Relaxed surfaces of YNi4Ge (P6222)

Miller indices refer to the conventional cell with roughly a = 4.9 Å, c = 11.9 Å. A slab's termination, or an adsorbate's site, needn't be the most stable one. Unless it was free, the lattice is the bulk crystal's, which may come from another functional.

A (10-10) slab (6 Ge, 24 Ni and 6 Y atoms), relaxed in RPBE with the first 18 atoms held:
36
Lattice="4.9791 0 0 0 12.1953 0 0 0 22.5" pbc="T T F"
Ge 2.49 2.033 6.368
Ni 2.628 6.13 6.452
Y 0 8.13 6.492
Ni 2.351 10.131 6.452
Y 4.936 0.08 6.555
Y 0.043 3.985 6.555
Ni 2.524 4.072 7.799
Ni 2.49 8.13 7.831
Ni 2.456 12.188 7.799
Ni 3.734 2.009 8.556
Ni 1.245 2.056 8.556
Ni 1.245 6.074 8.556
Ge 3.734 6.098 8.556
Ge 1.245 10.163 8.556
Ni 3.734 10.186 8.556
Ni 0 8.13 9.248
Ni 0.023 0 9.288
Ni 4.956 4.065 9.288
Y 2.509 0.008 10.704
Ge 0 2.033 10.683
Y 2.47 4.057 10.704
Ni 0.003 6.127 10.747
Y 2.49 8.13 10.736
Ni 4.976 10.134 10.747
Ni 4.973 4.088 12.337
Ni 0.006 12.173 12.337
Ni 0 8.13 12.409
Ni 1.295 2.017 12.669
Ni 3.684 2.048 12.669
Ni 3.605 6.083 12.735
Ni 1.374 10.178 12.735
Ge 1.19 6.099 12.974
Ge 3.789 10.161 12.974
Ni 2.524 0.013 13.332
Ni 2.455 4.052 13.332
Ni 2.49 8.13 13.369

A (10-10) slab (6 Ge, 24 Ni and 6 Y atoms), relaxed in RPBE with the first 18 atoms held:
36
Lattice="4.9791 0 0 0 12.1953 0 0 0 22.5" pbc="T T F"
Ni 2.523 0.006 6.664
Ni 2.456 4.059 6.664
Ni 2.49 8.13 6.654
Ge 1.189 6.104 7.046
Ge 3.79 10.156 7.046
Ni 1.297 2.017 7.311
Ni 3.683 2.048 7.311
Ni 3.607 6.085 7.285
Ni 1.372 10.175 7.285
Ni 0 8.13 7.625
Ni 0 4.088 7.664
Ni 0 12.172 7.664
Y 2.49 0 9.288
Ge 0 2.033 9.288
Y 2.49 4.065 9.288
Ni 0 6.121 9.288
Y 2.49 8.13 9.288
Ni 0 10.139 9.288
Ni 4.976 4.075 10.711
Ni 0.003 12.186 10.711
Ni 0 8.13 10.796
Ni 3.74 2.013 11.436
Ni 1.239 2.052 11.436
Ge 3.756 6.101 11.425
Ge 1.223 10.159 11.425
Ni 1.237 6.081 11.531
Ni 3.742 10.179 11.531
Ni 2.529 4.073 12.197
Ni 2.49 8.13 12.193
Ni 2.45 12.188 12.197
Y 4.935 0.084 13.446
Y 0.044 3.981 13.446
Y 0 8.13 13.535
Ge 2.49 2.033 13.62
Ni 2.688 6.119 13.553
Ni 2.291 10.142 13.553

A (10-10) slab with N added as an adsorbate (6 Ge, 1 N, 24 Ni and 6 Y atoms), relaxed in RPBE with the first 18 atoms held:
37
Lattice="4.9791 0 0 0 12.1953 0 0 0 22.5" pbc="T T F"
Ni 2.523 0.006 6.664
Ni 2.456 4.059 6.664
Ni 2.49 8.13 6.654
Ge 1.189 6.104 7.046
Ge 3.79 10.156 7.046
Ni 1.297 2.017 7.311
Ni 3.683 2.048 7.311
Ni 3.607 6.085 7.285
Ni 1.372 10.175 7.285
Ni 0 8.13 7.625
Ni 0 4.088 7.664
Ni 0 12.172 7.664
Y 2.49 0 9.288
Ge 0 2.033 9.288
Y 2.49 4.065 9.288
Ni 0 6.121 9.288
Y 2.49 8.13 9.288
Ni 0 10.139 9.288
Ni 0.016 0.003 10.695
Ni 4.963 4.062 10.695
Ni 0 8.13 10.831
Ni 3.745 2.006 11.463
Ni 1.234 2.059 11.463
Ni 1.222 6.046 11.489
Ge 3.734 6.085 11.458
Ge 1.245 10.175 11.458
Ni 3.757 10.214 11.489
Ni 2.49 8.13 12.005
Ni 2.546 4.092 12.25
Ni 2.433 12.168 12.25
Y 4.914 0.041 13.454
Y 0.066 4.024 13.454
Ge 2.49 2.033 13.615
Ni 2.556 6.312 13.609
Ni 2.423 9.948 13.609
Y 0 8.13 13.652
N 2.49 8.13 14.074

A (10-10) slab with N added as an adsorbate (6 Ge, 1 N, 24 Ni and 6 Y atoms), relaxed in RPBE with the first 18 atoms held:
37
Lattice="4.9791 0 0 0 12.1953 0 0 0 22.5" pbc="T T F"
Ni 2.523 0.006 6.664
Ni 2.456 4.059 6.664
Ni 2.49 8.13 6.654
Ge 1.189 6.104 7.046
Ge 3.79 10.156 7.046
Ni 1.297 2.017 7.311
Ni 3.683 2.048 7.311
Ni 3.607 6.085 7.285
Ni 1.372 10.175 7.285
Ni 0 8.13 7.625
Ni 0 4.088 7.664
Ni 0 12.172 7.664
Y 2.49 0 9.288
Ge 0 2.033 9.288
Y 2.49 4.065 9.288
Ni 0 6.121 9.288
Y 2.49 8.13 9.288
Ni 0 10.139 9.288
Ni 4.97 4.084 10.702
Ni 0.009 0 10.755
Ni 0.018 8.131 10.801
Ni 3.747 2.011 11.432
Ni 1.236 2.068 11.424
Ni 3.679 10.175 11.362
Ni 1.258 6.073 11.511
Ge 3.787 6.135 11.452
Ge 1.204 10.158 11.486
Ni 2.422 0.01 12.134
Ni 2.471 8.113 12.141
Ni 2.544 4.069 12.195
Y 0.061 3.977 13.427
Ni 2.693 6.105 13.531
Ni 2.552 10.157 13.548
Ge 2.501 2.002 13.566
Y 4.954 8.347 13.725
Y 4.904 12.051 13.664
N 4.086 10.19 14.476

A (10-10) slab with N added as an adsorbate (6 Ge, 1 N, 24 Ni and 6 Y atoms), relaxed in RPBE with the first 18 atoms held:
37
Lattice="4.9791 0 0 0 12.1953 0 0 0 22.5" pbc="T T F"
Ni 2.523 0.006 6.664
Ni 2.456 4.059 6.664
Ni 2.49 8.13 6.654
Ge 1.189 6.104 7.046
Ge 3.79 10.156 7.046
Ni 1.297 2.017 7.311
Ni 3.683 2.048 7.311
Ni 3.607 6.085 7.285
Ni 1.372 10.175 7.285
Ni 0 8.13 7.625
Ni 0 4.088 7.664
Ni 0 12.172 7.664
Y 2.49 0 9.288
Ge 0 2.033 9.288
Y 2.49 4.065 9.288
Ni 0 6.121 9.288
Y 2.49 8.13 9.288
Ni 0 10.139 9.288
Ni 0.008 12.177 10.705
Ni 4.975 4.074 10.776
Ni 4.969 8.127 10.835
Ni 1.239 2.039 11.428
Ni 3.753 2.011 11.434
Ge 3.739 6.103 11.383
Ni 1.266 6.091 11.465
Ge 1.209 10.134 11.454
Ni 3.741 10.178 11.524
Ni 2.513 4.064 12.131
Ni 2.515 8.142 12.157
Ni 2.453 12.19 12.195
Y 4.941 0.084 13.43
Ni 2.72 6.103 13.538
Ni 2.346 10.157 13.538
Ge 2.51 2.064 13.562
Y 0.064 4.208 13.672
Y 0.089 7.913 13.743
N 4.231 6.061 14.517
